Relaxed point defects in FeAlRuV (P4/nmm)

Each is one defect in a periodic cell, named by the atoms that it adds and removes. Nearby atoms may have rearranged, and its site needn't be the most stable one. Unless it was free, the lattice is the bulk crystal's, which may come from another functional.

One Al vacancy (Al31Fe32Ru32V32, net moment 1 μB), relaxed in r2SCAN:
127
Lattice="5.9489 5.9489 0 11.8978 0 0 23.7956 0 -23.473" pbc="T T T"
Fe 26.765 1.483 -22.881
Fe 29.74 1.483 -22.88
Fe 32.714 1.483 -22.881
Fe 35.689 1.483 -22.882
Fe 29.74 4.457 -22.881
Fe 32.714 4.457 -22.881
Fe 35.688 4.457 -22.881
Fe 38.663 4.457 -22.881
Al 25.278 2.971 -21.359
Al 28.252 2.971 -21.359
Al 31.227 2.971 -21.359
Al 34.201 2.971 -21.359
Al 28.253 5.945 -21.36
Al 31.227 5.945 -21.359
Al 34.201 5.945 -21.358
Al 37.176 5.945 -21.359
Ru 23.792 1.484 -19.807
Ru 26.767 1.483 -19.804
Ru 29.74 1.483 -19.804
Ru 32.713 1.484 -19.805
Ru 26.765 4.458 -19.805
Ru 29.74 4.457 -19.805
Ru 32.715 4.458 -19.804
Ru 35.689 4.459 -19.804
V 22.303 2.975 -18.382
V 25.28 2.972 -18.382
V 28.254 2.966 -18.379
V 31.226 2.969 -18.379
V 25.274 5.947 -18.379
V 28.251 5.943 -18.392
V 31.232 5.944 -18.382
V 34.204 5.947 -18.378
V 20.812 1.489 -16.809
V 23.798 1.49 -16.825
V 26.765 1.484 -16.802
V 29.741 1.485 -16.797
V 23.792 4.458 -16.802
V 26.76 4.453 -16.808
V 29.746 4.453 -16.809
V 32.715 4.458 -16.799
Ru 22.314 0.006 -15.456
Ru 25.265 0.001 -15.397
Ru 19.331 2.972 -15.375
Ru 22.309 2.958 -15.397
Ru 25.273 2.965 -15.393
Ru 28.253 2.982 -15.373
Ru 22.304 5.945 -15.378
Ru 25.29 5.945 -15.373
Al 20.887 1.438 -13.807
Al 17.851 1.492 -13.839
Al 26.739 1.483 -13.844
Al 23.791 4.431 -13.844
Al 20.813 4.454 -13.836
Al 26.795 4.487 -13.816
Al 29.695 4.528 -13.807
Fe 23.734 1.427 -13.739
Fe 13.369 0.023 -12.344
Fe 16.347 2.949 -12.343
Fe 25.239 2.931 -12.324
Fe 19.337 2.978 -12.308
Fe 22.33 2.959 -12.344
Fe 22.303 5.944 -12.32
Fe 25.257 5.937 -12.343
Fe 20.85 1.445 -11.173
Fe 17.804 4.491 -11.173
Fe 20.815 4.456 -11.154
Fe 26.782 4.474 -11.181
Fe 23.748 1.44 -11.116
Fe 14.866 1.486 -11.139
Fe 17.85 1.491 -11.148
Fe 23.793 4.457 -11.139
Al 13.391 2.981 -9.628
Al 16.353 2.979 -9.647
Al 19.331 2.973 -9.636
Al 22.282 2.978 -9.636
Al 16.331 5.921 -9.614
Al 19.337 5.924 -9.636
Al 22.303 5.944 -9.635
Al 25.286 5.943 -9.647
Ru 11.891 1.481 -8.086
Ru 14.866 1.483 -8.078
Ru 17.842 1.483 -8.081
Ru 20.813 1.482 -8.07
Ru 14.863 4.453 -8.062
Ru 17.84 4.454 -8.07
Ru 20.814 4.455 -8.073
Ru 23.79 4.456 -8.078
V 10.406 2.968 -6.656
V 13.377 2.967 -6.656
V 16.354 2.966 -6.655
V 19.327 2.968 -6.655
V 13.376 5.944 -6.655
V 16.354 5.944 -6.651
V 19.327 5.945 -6.656
V 22.303 5.945 -6.657
V 8.917 1.482 -5.079
V 11.892 1.482 -5.082
V 14.866 1.481 -5.08
V 17.84 1.482 -5.08
V 11.891 4.456 -5.08
V 14.866 4.456 -5.078
V 17.841 4.456 -5.079
V 20.816 4.457 -5.08
Ru 7.43 2.969 -3.657
Ru 10.405 2.969 -3.658
Ru 13.379 2.969 -3.657
Ru 16.354 2.969 -3.657
Ru 10.405 5.944 -3.657
Ru 13.379 5.944 -3.657
Ru 16.354 5.944 -3.657
Ru 19.328 5.944 -3.658
Al 5.943 1.482 -2.102
Al 8.918 1.483 -2.102
Al 11.892 1.482 -2.102
Al 14.867 1.482 -2.102
Al 8.918 4.457 -2.102
Al 11.892 4.457 -2.102
Al 14.867 4.457 -2.102
Al 17.841 4.457 -2.102
Fe 4.457 2.97 -0.58
Fe 7.431 2.97 -0.58
Fe 10.405 2.97 -0.58
Fe 13.38 2.97 -0.58
Fe 7.431 5.944 -0.58
Fe 10.405 5.944 -0.58
Fe 13.38 5.945 -0.58
Fe 16.354 5.944 -0.58
